Relaxed structures from a DFT study of S substituting for Mo at the coincidence interface of tetragonal MoSi2(110) with bcc Ta(110)

They can include metastable forms and reference structures, such as a clean host or a free molecule. Learned potentials proposed many of the starting structures, and made any amorphous part.

A periodic cell (Mo35SSi72Ta56), relaxed in r2SCAN with the first 32 atoms held:
164
Lattice="-4.5389 7.8367 0 -9.0132 -7.8367 0 0 0 23.0665" pbc="T T T"
Ta -7.262 -4.161 19.727
Ta -6.916 -1.426 19.727
Ta -9.531 -0.243 19.727
Ta -9.186 2.493 19.727
Ta -10.165 -5.786 19.816
Ta -9.807 -2.971 19.803
Ta -4.37 -2.616 19.803
Ta -12.435 -1.868 19.816
Ta -1.448 -0.834 19.837
Ta -4.012 0.199 19.816
Ta -12.077 0.948 19.803
Ta -6.64 1.302 19.803
Ta -3.717 3.084 19.837
Ta -6.282 4.118 19.816
Si -9.293 -4.247 22.044
Si -4.885 -1.34 22.044
Si -11.562 -0.328 22.044
Si -7.155 2.578 22.044
Si -7.066 -5.446 22.104
Si -4.842 -4.059 22.104
Mo -7.089 -2.794 22.148
Si -9.336 -1.528 22.104
Si -7.111 -0.141 22.104
Si -2.608 -0.109 22.122
Mo -9.358 1.125 22.148
Si -2.557 2.359 22.122
Si -4.878 3.809 22.122
Si -4.826 6.277 22.122
Mo -9.31 -6.772 22.207
Mo -11.579 -2.854 22.207
Mo -4.868 1.185 22.207
Mo -7.137 5.104 22.207
Si -8.2 -6.082 1.318
Mo -10.454 -4.773 1.322
Mo -5.949 -4.756 1.29
Si -8.2 -3.467 1.296
Si -10.467 -2.164 1.315
Si -5.965 -2.126 1.296
Mo -12.723 -0.855 1.321
Mo -8.218 -0.838 1.29
Mo -3.713 -0.821 1.325
Si -10.471 0.451 1.293
Si -5.968 0.487 1.319
Si -1.447 0.47 1.33
Si -8.235 1.792 1.293
Si -3.708 1.771 1.331
Mo -5.983 3.097 1.321
Si -8.239 4.406 1.319
Si -3.715 4.388 1.328
Si -5.978 5.691 1.33
Mo -9.324 -6.72 3.582
Si -7.057 -5.404 3.569
Si -9.339 -4.112 3.571
Si -4.831 -4.112 3.572
Mo -11.591 -2.801 3.579
Mo -7.077 -2.799 3.574
Si -9.325 -1.487 3.57
Si -4.815 -1.488 3.587
Si -11.61 -0.194 3.57
Si -7.099 -0.197 3.573
Si -2.584 -0.197 3.588
Mo -9.348 1.118 3.57
Mo -4.837 1.12 3.581
Si -7.087 2.429 3.574
Si -2.563 2.429 3.577
Si -4.851 3.722 3.576
Mo -7.103 5.032 3.581
Si -4.833 6.35 3.575
Si -8.202 -6.072 5.832
Mo -10.452 -4.761 5.826
Mo -5.941 -4.763 5.836
Si -8.185 -3.447 5.836
Si -10.469 -2.156 5.833
Mo -12.719 -0.844 5.827
Mo -8.211 -0.844 5.841
Mo -3.695 -0.847 5.836
Si -10.458 0.471 5.834
Si -5.943 0.459 5.841
Si -8.233 1.758 5.837
Si -3.708 1.751 5.838
Mo -5.964 3.071 5.84
Si -8.22 4.389 5.838
Si -3.689 4.387 5.832
Si -5.982 5.682 5.834
Si -5.951 -2.153 5.873
Si -1.432 0.46 5.864
Mo -9.298 -6.731 8.083
Si -7.059 -5.438 8.105
Si -9.321 -4.122 8.09
Si -4.823 -4.094 8.102
Mo -11.571 -2.818 8.083
Mo -7.076 -2.803 8.13
Si -9.33 -1.51 8.113
Si -11.584 -0.214 8.087
Si -7.079 -0.179 8.105
Mo -9.349 1.112 8.118
Mo -4.836 1.127 8.085
Si -7.098 2.427 8.089
Si -2.564 2.404 8.061
Si -4.817 3.726 8.072
Mo -7.099 5.035 8.087
Si -4.831 6.341 8.073
Si -4.78 -1.47 8.216
Si -2.582 -0.223 8.182
Mo -10.452 -4.814 10.258
Mo -5.954 -4.773 10.321
Mo -12.686 -0.893 10.267
Mo -8.209 -0.831 10.327
Si -1.299 0.429 10.343
Si -3.729 1.989 10.322
Mo -5.969 3.125 10.253
Si -3.692 4.39 10.348
Si -6.023 5.782 10.337
Si -8.199 -3.49 10.397
Si -10.407 -2.284 10.441
Si -6.021 -2.152 10.383
Si -10.445 0.418 10.388
Si -6.125 0.661 10.427
Si -8.255 1.853 10.367
Si -8.276 4.551 10.39
Si -8.126 -6.204 10.455
S -3.804 -0.262 11.166
Ta -4.888 5.067 12.633
Ta -9.021 -7.732 12.698
Ta -8.694 -4.923 12.687
Ta -11.317 -3.785 12.669
Ta -5.789 -3.365 12.748
Ta -2.906 -1.795 12.729
Ta -10.957 -1.013 12.696
Ta -5.639 -0.625 12.703
Ta -2.557 1.203 12.678
Ta -5.18 2.209 12.69
Ta -7.792 3.296 12.659
Ta -8.403 -2.198 12.764
Ta -8.154 0.576 12.758
Ta -10.715 1.726 12.764
Ta -7.271 -4.181 15.093
Ta -9.858 -3.05 15.101
Ta -4.351 -2.506 15.101
Ta -6.956 -1.391 15.114
Ta -1.48 -0.82 15.083
Ta -9.554 -0.265 15.105
Ta -4.055 0.306 15.095
Ta -12.129 0.861 15.109
Ta -6.639 1.407 15.099
Ta -1.156 1.995 15.076
Ta -9.205 2.538 15.086
Ta -3.733 3.106 15.084
Ta -6.303 4.213 15.054
Ta -3.443 5.901 15.056
Ta -8.721 -5.014 17.392
Ta -5.789 -3.348 17.394
Ta -8.405 -2.23 17.4
Ta -2.891 -1.678 17.429
Ta -10.991 -1.094 17.393
Ta -5.483 -0.564 17.4
Ta -0.031 0.022 17.428
Ta -8.066 0.572 17.4
Ta -2.594 1.135 17.412
Ta -10.677 1.692 17.4
Ta -5.162 2.242 17.433
Ta -7.747 3.357 17.389
Ta -2.295 3.943 17.426
Ta -4.865 5.052 17.4

A periodic cell (Mo35SSi72Ta56), relaxed in r2SCAN with the first 32 atoms held:
164
Lattice="-4.5389 7.8367 0 -9.0132 -7.8367 0 0 0 23.0665" pbc="T T T"
Ta -7.262 -4.161 19.727
Ta -6.916 -1.426 19.727
Ta -9.531 -0.243 19.727
Ta -9.186 2.493 19.727
Ta -10.165 -5.786 19.816
Ta -9.807 -2.971 19.803
Ta -4.37 -2.616 19.803
Ta -12.435 -1.868 19.816
Ta -1.448 -0.834 19.837
Ta -4.012 0.199 19.816
Ta -12.077 0.948 19.803
Ta -6.64 1.302 19.803
Ta -3.717 3.084 19.837
Ta -6.282 4.118 19.816
Si -9.293 -4.247 22.044
Si -4.885 -1.34 22.044
Si -11.562 -0.328 22.044
Si -7.155 2.578 22.044
Si -7.066 -5.446 22.104
Si -4.842 -4.059 22.104
Mo -7.089 -2.794 22.148
Si -9.336 -1.528 22.104
Si -7.111 -0.141 22.104
Si -2.608 -0.109 22.122
Mo -9.358 1.125 22.148
Si -2.557 2.359 22.122
Si -4.878 3.809 22.122
Si -4.826 6.277 22.122
Mo -9.31 -6.772 22.207
Mo -11.579 -2.854 22.207
Mo -4.868 1.185 22.207
Mo -7.137 5.104 22.207
Si -8.213 -6.076 1.315
Mo -10.468 -4.767 1.323
Mo -5.963 -4.749 1.291
Si -8.216 -3.461 1.291
Si -10.482 -2.156 1.317
Si -5.98 -2.118 1.293
Mo -12.738 -0.849 1.325
Mo -8.232 -0.832 1.291
Mo -3.728 -0.814 1.324
Si -10.484 0.457 1.293
Si -5.984 0.495 1.316
Si -1.46 0.476 1.327
Si -8.249 1.799 1.294
Si -3.724 1.779 1.328
Mo -5.998 3.104 1.325
Si -8.251 4.414 1.314
Si -3.73 4.395 1.328
Si -5.993 5.697 1.331
Mo -9.349 -6.707 3.581
Si -7.082 -5.391 3.565
Si -9.368 -4.099 3.567
Si -4.855 -4.099 3.562
Mo -11.619 -2.789 3.584
Mo -7.108 -2.783 3.57
Si -9.354 -1.472 3.573
Si -4.844 -1.475 3.571
Si -11.637 -0.183 3.572
Si -7.129 -0.182 3.574
Si -2.609 -0.183 3.576
Mo -9.374 1.129 3.572
Mo -4.864 1.131 3.585
Si -7.115 2.443 3.575
Si -2.592 2.443 3.573
Si -4.88 3.735 3.578
Mo -7.133 5.049 3.586
Si -4.861 6.361 3.579
Si -8.241 -6.058 5.829
Mo -10.492 -4.749 5.827
Mo -5.975 -4.743 5.819
Si -8.229 -3.43 5.826
Si -10.516 -2.141 5.841
Si -5.996 -2.136 5.829
Mo -12.765 -0.825 5.836
Mo -3.732 -0.828 5.836
Si -10.498 0.489 5.836
Si -5.987 0.49 5.844
Si -1.461 0.486 5.834
Si -8.272 1.783 5.846
Si -3.753 1.778 5.836
Mo -6.009 3.096 5.84
Si -3.736 4.405 5.835
Si -6.029 5.694 5.844
Mo -8.253 -0.821 5.856
Si -8.263 4.4 5.862
Si -7.065 -5.375 8.02
Mo -9.33 -6.717 8.105
Si -9.364 -4.11 8.079
Mo -11.637 -2.801 8.082
Mo -7.127 -2.769 8.087
Si -9.386 -1.493 8.121
Si -4.881 -1.453 8.095
Si -11.634 -0.176 8.108
Si -2.616 -0.175 8.084
Si -7.129 -0.148 8.132
Mo -9.392 1.143 8.139
Mo -4.877 1.149 8.089
Si -2.62 2.44 8.073
Si -7.145 2.455 8.114
Si -4.88 3.736 8.088
Mo -7.191 5.051 8.139
Si -4.886 6.348 8.085
Si -4.923 -4.099 8.166
Mo -10.505 -4.786 10.236
Si -8.345 -3.396 10.306
Si -6.004 -2.099 10.329
Mo -12.745 -0.893 10.271
Mo -8.257 -0.834 10.325
Mo -3.768 -0.768 10.277
Mo -6.014 3.135 10.276
Si -10.497 -2.263 10.443
Si -1.541 0.324 10.394
Si -10.489 0.367 10.403
Si -8.261 1.825 10.416
Si -3.771 1.849 10.359
Si -3.72 4.311 10.375
Si -6.026 5.724 10.37
Si -8.518 -6.329 10.482
Si -6.049 0.601 10.458
Si -8.291 4.558 10.545
S -6.69 -5.082 10.955
Ta -5.681 -3.445 12.624
Ta -9.03 -7.791 12.72
Ta -8.622 -4.966 12.685
Ta -11.262 -3.819 12.669
Ta -8.343 -2.237 12.749
Ta -2.817 -1.726 12.695
Ta -10.926 -1.032 12.715
Ta -5.443 -0.688 12.688
Ta -2.567 1.159 12.661
Ta -5.118 2.146 12.687
Ta -7.685 3.257 12.736
Ta -4.83 5.035 12.666
Ta -7.94 0.502 12.762
Ta -10.461 1.623 12.894
Ta -10.123 -5.857 15.057
Ta -7.198 -4.206 15.066
Ta -9.8 -3.078 15.096
Ta -4.304 -2.542 15.061
Ta -12.401 -1.955 15.077
Ta -6.869 -1.426 15.078
Ta -1.424 -0.835 15.113
Ta -9.471 -0.309 15.101
Ta -3.988 0.27 15.07
Ta -12.077 0.838 15.125
Ta -6.56 1.366 15.114
Ta -9.12 2.504 15.129
Ta -3.682 3.081 15.101
Ta -6.247 4.188 15.08
Ta -9.012 -7.823 17.437
Ta -8.686 -5.026 17.387
Ta -11.273 -3.905 17.43
Ta -5.762 -3.359 17.391
Ta -8.371 -2.244 17.391
Ta -2.864 -1.689 17.429
Ta -10.955 -1.107 17.4
Ta -5.446 -0.577 17.387
Ta -8.028 0.555 17.415
Ta -2.565 1.123 17.407
Ta -10.643 1.68 17.41
Ta -5.133 2.228 17.436
Ta -7.718 3.347 17.399
Ta -4.831 5.04 17.41

A periodic cell (Mo35SSi72Ta56), relaxed in r2SCAN with the first 32 atoms held:
164
Lattice="-4.5389 7.8367 0 -9.0132 -7.8367 0 0 0 23.0665" pbc="T T T"
Ta -7.262 -4.161 19.727
Ta -6.916 -1.426 19.727
Ta -9.531 -0.243 19.727
Ta -9.186 2.493 19.727
Ta -10.165 -5.786 19.816
Ta -9.807 -2.971 19.803
Ta -4.37 -2.616 19.803
Ta -12.435 -1.868 19.816
Ta -1.448 -0.834 19.837
Ta -4.012 0.199 19.816
Ta -12.077 0.948 19.803
Ta -6.64 1.302 19.803
Ta -3.717 3.084 19.837
Ta -6.282 4.118 19.816
Si -9.293 -4.247 22.044
Si -4.885 -1.34 22.044
Si -11.562 -0.328 22.044
Si -7.155 2.578 22.044
Si -7.066 -5.446 22.104
Si -4.842 -4.059 22.104
Mo -7.089 -2.794 22.148
Si -9.336 -1.528 22.104
Si -7.111 -0.141 22.104
Si -2.608 -0.109 22.122
Mo -9.358 1.125 22.148
Si -2.557 2.359 22.122
Si -4.878 3.809 22.122
Si -4.826 6.277 22.122
Mo -9.31 -6.772 22.207
Mo -11.579 -2.854 22.207
Mo -4.868 1.185 22.207
Mo -7.137 5.104 22.207
Si -8.205 -6.075 1.317
Mo -10.461 -4.767 1.325
Mo -5.957 -4.748 1.296
Si -8.212 -3.462 1.282
Si -10.478 -2.156 1.312
Si -5.979 -2.12 1.279
Mo -12.729 -0.847 1.326
Mo -8.228 -0.828 1.296
Mo -3.719 -0.813 1.318
Si -10.48 0.462 1.294
Si -5.978 0.498 1.309
Si -1.449 0.479 1.324
Si -8.247 1.8 1.294
Si -3.717 1.781 1.324
Mo -5.993 3.104 1.325
Si -8.244 4.411 1.31
Si -3.724 4.395 1.324
Si -5.983 5.698 1.321
Si -4.807 -1.469 3.519
Mo -9.335 -6.706 3.583
Si -7.077 -5.38 3.592
Si -9.365 -4.104 3.568
Si -4.846 -4.099 3.565
Mo -11.612 -2.791 3.576
Mo -7.097 -2.787 3.564
Si -9.356 -1.472 3.561
Si -11.628 -0.179 3.577
Si -7.12 -0.171 3.556
Si -2.585 -0.176 3.563
Mo -9.37 1.144 3.595
Mo -4.85 1.129 3.575
Si -7.099 2.445 3.573
Si -2.58 2.442 3.572
Si -4.863 3.732 3.57
Mo -7.117 5.047 3.58
Si -4.845 6.361 3.572
Si -5.972 -2.033 5.669
Mo -10.482 -4.753 5.831
Si -8.29 -3.412 5.797
Si -10.511 -2.124 5.839
Mo -12.743 -0.834 5.834
Mo -8.256 -0.801 5.809
Mo -3.705 -0.829 5.805
Si -5.982 0.486 5.837
Si -1.437 0.476 5.831
Si -3.729 1.767 5.832
Mo -5.978 3.082 5.834
Si -8.207 4.393 5.827
Si -3.715 4.399 5.832
Si -5.989 5.689 5.838
Si -8.228 -6.052 5.865
Mo -5.976 -4.701 5.888
Si -10.494 0.504 5.864
Si -8.251 1.782 5.855
S -6.328 -2.903 7.718
Mo -9.33 -6.753 8.102
Si -9.326 -4.13 8.103
Mo -11.586 -2.832 8.093
Si -9.249 -1.587 8.097
Si -4.672 -1.419 8.062
Si -11.595 -0.244 8.112
Si -2.532 -0.19 8.096
Si -7.18 -0.137 8.141
Mo -9.376 1.14 8.134
Mo -4.859 1.103 8.083
Si -7.053 2.401 8.1
Si -2.576 2.419 8.092
Si -4.829 3.717 8.097
Mo -7.09 5.026 8.095
Si -4.84 6.324 8.091
Si -7.116 -5.51 8.228
Si -9.191 3.618 8.268
Mo -10.445 -4.839 10.276
Mo -12.726 -0.935 10.282
Mo -8.227 -0.842 10.326
Mo -3.757 -0.821 10.264
Mo -5.995 3.111 10.279
Mo -5.98 -4.809 10.412
Si -8.169 -3.519 10.362
Si -10.415 -2.319 10.444
Si -10.492 0.388 10.39
Si -1.43 0.353 10.397
Si -8.233 1.782 10.421
Si -3.742 1.817 10.373
Si -3.687 4.289 10.381
Si -6.015 5.723 10.371
Si -8.178 -6.256 10.494
Si -6.017 0.582 10.486
Si -8.326 4.519 10.496
Si -6.068 -2.126 10.606
Ta -9.018 -7.773 12.691
Ta -8.649 -4.946 12.698
Ta -11.282 -3.856 12.677
Ta -2.87 -1.77 12.684
Ta -10.916 -1.05 12.692
Ta -2.58 1.107 12.655
Ta -5.135 2.161 12.687
Ta -7.745 3.229 12.708
Ta -4.843 5.026 12.66
Ta -8.337 -2.236 12.771
Ta -5.476 -0.667 12.751
Ta -8.034 0.504 12.791
Ta -10.648 1.67 12.774
Ta -5.731 -3.43 12.875
Ta -10.148 -5.874 15.067
Ta -7.25 -4.217 15.125
Ta -9.829 -3.08 15.104
Ta -4.309 -2.535 15.139
Ta -6.905 -1.416 15.125
Ta -1.436 -0.849 15.094
Ta -9.518 -0.302 15.102
Ta -4.001 0.266 15.08
Ta -12.102 0.835 15.113
Ta -6.589 1.375 15.119
Ta -9.172 2.499 15.115
Ta -3.703 3.075 15.095
Ta -6.266 4.177 15.074
Ta -3.404 5.877 15.064
Ta -8.703 -5.029 17.397
Ta -5.775 -3.364 17.416
Ta -8.39 -2.242 17.408
Ta -2.871 -1.692 17.438
Ta -10.974 -1.112 17.393
Ta -5.463 -0.574 17.404
Ta -0.01 0.007 17.433
Ta -8.049 0.557 17.402
Ta -2.576 1.119 17.407
Ta -10.66 1.672 17.408
Ta -5.142 2.229 17.436
Ta -7.728 3.34 17.4
Ta -2.277 3.926 17.432
Ta -4.842 5.036 17.406

A slab (Mo35SSi72Ta56), relaxed in r2SCAN with the first 32 atoms held:
164
Lattice="-4.5389 7.8367 0 -9.0132 -7.8367 0 0 0 33.63" pbc="T T F"
Ta -7.262 -4.16 13.429
Ta -6.917 -1.425 13.429
Ta -9.532 -0.241 13.429
Ta -9.186 2.494 13.429
Ta -10.166 -5.785 13.518
Ta -9.808 -2.969 13.505
Ta -4.371 -2.615 13.505
Ta -12.436 -1.866 13.518
Ta -1.448 -0.833 13.539
Ta -4.013 0.201 13.518
Ta -12.078 0.949 13.505
Ta -6.64 1.304 13.505
Ta -3.718 3.086 13.539
Ta -6.283 4.119 13.518
Si -9.293 -4.246 15.746
Si -4.886 -1.339 15.746
Si -11.563 -0.327 15.746
Si -7.155 2.58 15.746
Si -7.067 -5.445 15.807
Si -4.843 -4.058 15.807
Mo -7.089 -2.792 15.85
Si -9.337 -1.526 15.807
Si -7.112 -0.139 15.807
Si -2.609 -0.108 15.824
Mo -9.359 1.126 15.85
Si -2.557 2.36 15.824
Si -4.878 3.811 15.824
Si -4.827 6.279 15.824
Mo -9.31 -6.771 15.909
Mo -11.58 -2.852 15.909
Mo -4.868 1.186 15.909
Mo -7.138 5.105 15.909
S -7.242 -4.197 4.817
Ta -8.368 -2.252 6.428
Ta -10.658 1.703 6.427
Ta -8.793 -5.091 6.463
Ta -5.691 -3.294 6.453
Ta -2.892 -1.661 6.507
Ta -10.946 -1.112 6.463
Ta -5.467 -0.511 6.517
Ta -8.08 0.561 6.458
Ta -2.581 1.127 6.52
Ta -5.156 2.257 6.504
Ta -7.707 3.363 6.518
Ta -2.307 3.927 6.517
Ta -4.857 5.045 6.517
Ta -4.547 7.804 6.514
Ta -7.245 -4.191 8.728
Ta -9.827 -3.068 8.743
Ta -6.933 -1.393 8.738
Ta -9.513 -0.272 8.717
Ta -12.095 0.843 8.743
Ta -9.202 2.52 8.736
Ta -4.33 -2.501 8.795
Ta -12.407 -1.949 8.771
Ta -1.45 -0.836 8.797
Ta -4.028 0.294 8.796
Ta -6.619 1.403 8.759
Ta -1.146 1.957 8.806
Ta -3.723 3.085 8.803
Ta -6.294 4.209 8.8
Ta -9.022 -7.812 11.126
Ta -8.705 -5.012 11.093
Ta -11.292 -3.89 11.13
Ta -5.783 -3.352 11.093
Ta -8.392 -2.24 11.089
Ta -2.875 -1.689 11.145
Ta -10.965 -1.09 11.085
Ta -5.48 -0.576 11.088
Ta -8.06 0.567 11.087
Ta -2.584 1.128 11.126
Ta -10.67 1.689 11.088
Ta -5.152 2.231 11.142
Ta -7.747 3.343 11.09
Ta -4.846 5.045 11.123
Si -8.205 -6.077 18.088
Mo -10.46 -4.769 18.095
Mo -5.955 -4.752 18.06
Si -8.207 -3.462 18.064
Si -10.475 -2.159 18.086
Si -5.972 -2.122 18.065
Mo -12.73 -0.851 18.096
Mo -8.224 -0.833 18.057
Mo -3.719 -0.815 18.096
Si -10.477 0.455 18.065
Si -5.974 0.492 18.086
Si -1.451 0.475 18.101
Si -8.241 1.796 18.064
Si -3.714 1.777 18.098
Mo -5.988 3.102 18.095
Si -8.243 4.411 18.087
Si -3.721 4.393 18.098
Si -5.985 5.695 18.101
Si -7.067 -5.396 20.346
Si -9.35 -4.105 20.345
Si -4.842 -4.107 20.346
Mo -7.092 -2.788 20.337
Si -9.339 -1.479 20.342
Si -4.827 -1.481 20.347
Si -11.622 -0.185 20.347
Si -7.109 -0.188 20.342
Mo -9.356 1.121 20.337
Si -7.098 2.438 20.345
Si -2.574 2.438 20.349
Si -4.861 3.732 20.349
Mo -9.333 -6.71 20.356
Mo -11.604 -2.793 20.354
Si -2.59 -0.187 20.352
Mo -4.845 1.126 20.354
Mo -7.116 5.044 20.356
Si -4.845 6.357 20.352
Si -8.209 -6.059 22.633
Mo -10.469 -4.755 22.607
Mo -5.955 -4.752 22.592
Si -8.203 -3.446 22.603
Si -5.968 -2.151 22.604
Si -10.486 -2.145 22.606
Mo -12.744 -0.831 22.611
Mo -8.224 -0.834 22.614
Mo -3.704 -0.836 22.611
Si -10.48 0.484 22.604
Si -5.962 0.478 22.606
Si -1.439 0.478 22.618
Si -8.245 1.778 22.603
Si -3.72 1.773 22.609
Mo -5.979 3.088 22.607
Si -8.239 4.392 22.632
Si -3.715 4.396 22.609
Si -5.996 5.692 22.618
Mo -11.611 -2.795 24.842
Mo -7.084 -2.804 24.848
Mo -9.364 1.137 24.848
Mo -4.837 1.128 24.842
Mo -9.323 -6.705 24.883
Si -7.04 -5.381 24.932
Si -9.358 -4.102 24.881
Si -4.869 -4.123 24.932
Si -9.338 -1.478 24.889
Si -4.823 -1.472 24.884
Si -11.625 -0.196 24.884
Si -7.11 -0.19 24.889
Si -2.593 -0.182 24.904
Si -7.09 2.434 24.881
Si -2.568 2.448 24.889
Si -4.867 3.722 24.889
Mo -7.125 5.038 24.883
Si -4.842 6.351 24.904
Mo -10.479 -4.735 27.041
Mo -12.732 -0.857 27.044
Mo -8.224 -0.834 27.019
Mo -3.716 -0.811 27.044
Mo -5.969 3.068 27.041
Si -8.203 -3.401 27.089
Si -10.508 -2.157 27.126
Si -6.006 -2.13 27.091
Si -10.442 0.462 27.091
Si -5.94 0.49 27.126
Si -8.245 1.733 27.089
Si -3.737 1.767 27.102
Si -3.698 4.402 27.102
Si -8.25 -6.089 27.159
Si -1.403 0.5 27.165
Si -8.198 4.421 27.159
Si -6.032 5.669 27.165

A slab (Mo35SSi72Ta56), relaxed in r2SCAN with the first 32 atoms held:
164
Lattice="-4.5389 7.8367 0 -9.0132 -7.8367 0 0 0 33.63" pbc="T T F"
Ta -7.262 -4.16 13.429
Ta -6.917 -1.425 13.429
Ta -9.532 -0.241 13.429
Ta -9.186 2.494 13.429
Ta -10.166 -5.785 13.518
Ta -9.808 -2.969 13.505
Ta -4.371 -2.615 13.505
Ta -12.436 -1.866 13.518
Ta -1.448 -0.833 13.539
Ta -4.013 0.201 13.518
Ta -12.078 0.949 13.505
Ta -6.64 1.304 13.505
Ta -3.718 3.086 13.539
Ta -6.283 4.119 13.518
Si -9.293 -4.246 15.746
Si -4.886 -1.339 15.746
Si -11.563 -0.327 15.746
Si -7.155 2.58 15.746
Si -7.067 -5.445 15.807
Si -4.843 -4.058 15.807
Mo -7.089 -2.792 15.85
Si -9.337 -1.526 15.807
Si -7.112 -0.139 15.807
Si -2.609 -0.108 15.824
Mo -9.359 1.126 15.85
Si -2.557 2.36 15.824
Si -4.878 3.811 15.824
Si -4.827 6.279 15.824
Mo -9.31 -6.771 15.909
Mo -11.58 -2.852 15.909
Mo -4.868 1.186 15.909
Mo -7.138 5.105 15.909
Ta -8.697 -5.039 6.498
Ta -5.798 -3.35 6.491
Ta -8.382 -2.234 6.491
Ta -2.897 -1.663 6.495
Ta -10.966 -1.121 6.498
Ta -5.483 -0.545 6.498
Ta -8.067 0.569 6.491
Ta -2.583 1.127 6.505
Ta -10.651 1.684 6.491
Ta -5.166 2.255 6.495
Ta -7.752 3.373 6.498
Ta -2.27 3.916 6.495
Ta -4.852 5.045 6.505
Ta -4.539 7.835 6.495
Ta -10.146 -5.874 8.774
Ta -7.247 -4.191 8.76
Ta -9.834 -3.075 8.764
Ta -4.346 -2.509 8.764
Ta -12.416 -1.955 8.774
Ta -6.932 -1.393 8.76
Ta -1.449 -0.833 8.776
Ta -9.517 -0.273 8.76
Ta -4.033 0.29 8.774
Ta -12.103 0.844 8.764
Ta -6.615 1.409 8.764
Ta -9.201 2.525 8.76
Ta -3.718 3.086 8.776
Ta -6.303 4.208 8.774
Ta -8.709 -5.014 11.094
Ta -5.781 -3.349 11.096
Ta -8.399 -2.235 11.096
Ta -2.878 -1.687 11.132
Ta -10.978 -1.096 11.094
Ta -5.471 -0.569 11.094
Ta -0.019 0.021 11.132
Ta -8.05 0.57 11.096
Ta -2.583 1.127 11.113
Ta -10.668 1.683 11.096
Ta -5.147 2.232 11.132
Ta -7.74 3.349 11.094
Ta -2.288 3.94 11.132
Ta -4.853 5.045 11.113
Si -8.205 -6.076 18.087
Mo -10.46 -4.768 18.095
Mo -5.955 -4.751 18.061
Si -8.207 -3.462 18.065
Si -10.474 -2.158 18.086
Si -5.972 -2.122 18.065
Mo -12.73 -0.85 18.096
Mo -8.224 -0.833 18.058
Mo -3.719 -0.815 18.096
Si -10.476 0.456 18.065
Si -5.974 0.492 18.086
Si -1.451 0.476 18.101
Si -8.242 1.796 18.065
Si -3.714 1.778 18.098
Mo -5.989 3.103 18.095
Si -8.244 4.411 18.087
Si -3.721 4.394 18.098
Si -5.985 5.696 18.1
Si -7.066 -5.396 20.35
Si -9.35 -4.104 20.345
Si -4.843 -4.109 20.349
Mo -7.092 -2.788 20.341
Si -9.338 -1.478 20.344
Si -4.828 -1.481 20.346
Si -11.62 -0.183 20.347
Si -7.11 -0.188 20.344
Si -2.59 -0.186 20.349
Mo -9.356 1.12 20.337
Si -7.1 2.438 20.346
Si -2.575 2.439 20.347
Si -4.861 3.733 20.345
Si -4.846 6.358 20.348
Mo -9.332 -6.709 20.357
Mo -11.603 -2.791 20.354
Mo -4.846 1.128 20.354
Mo -7.117 5.043 20.357
Si -8.208 -6.055 22.633
Mo -10.472 -4.751 22.604
Mo -5.95 -4.76 22.601
Si -8.202 -3.446 22.603
Si -5.968 -2.152 22.605
Si -10.484 -2.145 22.608
Mo -12.741 -0.83 22.609
Mo -8.227 -0.828 22.621
Mo -3.706 -0.833 22.606
Si -10.474 0.487 22.609
Si -5.962 0.476 22.608
Si -1.441 0.48 22.614
Si -8.25 1.775 22.608
Si -3.722 1.776 22.606
Mo -5.981 3.088 22.607
Si -8.243 4.394 22.634
Si -3.715 4.399 22.606
Si -5.997 5.694 22.613
Mo -11.613 -2.792 24.843
Mo -7.078 -2.813 24.833
Mo -4.838 1.131 24.842
Mo -9.334 -6.702 24.87
Si -9.357 -4.101 24.871
Si -9.333 -1.49 24.901
Si -4.824 -1.472 24.874
Si -11.642 -0.2 24.854
Si -7.102 -0.2 24.902
Si -2.595 -0.176 24.893
Mo -9.367 1.14 24.914
Si -7.076 2.446 24.852
Si -2.573 2.451 24.885
Si -4.863 3.73 24.888
Mo -7.122 5.048 24.871
Si -4.849 6.355 24.896
Si -7.047 -5.382 24.958
Si -4.866 -4.118 24.963
Mo -10.485 -4.725 27.032
Mo -8.208 -0.86 27.036
Mo -12.752 -0.843 27.037
Mo -3.717 -0.801 27.035
Mo -5.971 3.09 27.033
Si -8.218 -3.392 27.065
Si -10.519 -2.156 27.132
Si -6.003 -2.118 27.068
Si -10.538 0.433 27.085
Si -5.932 0.5 27.132
Si -1.424 0.509 27.145
Si -8.172 1.802 27.086
Si -3.751 1.786 27.105
Si -3.695 4.419 27.112
Si -8.294 -6.094 27.162
Si -8.179 4.45 27.157
Si -6.031 5.679 27.151
S -9.196 0.843 28.788
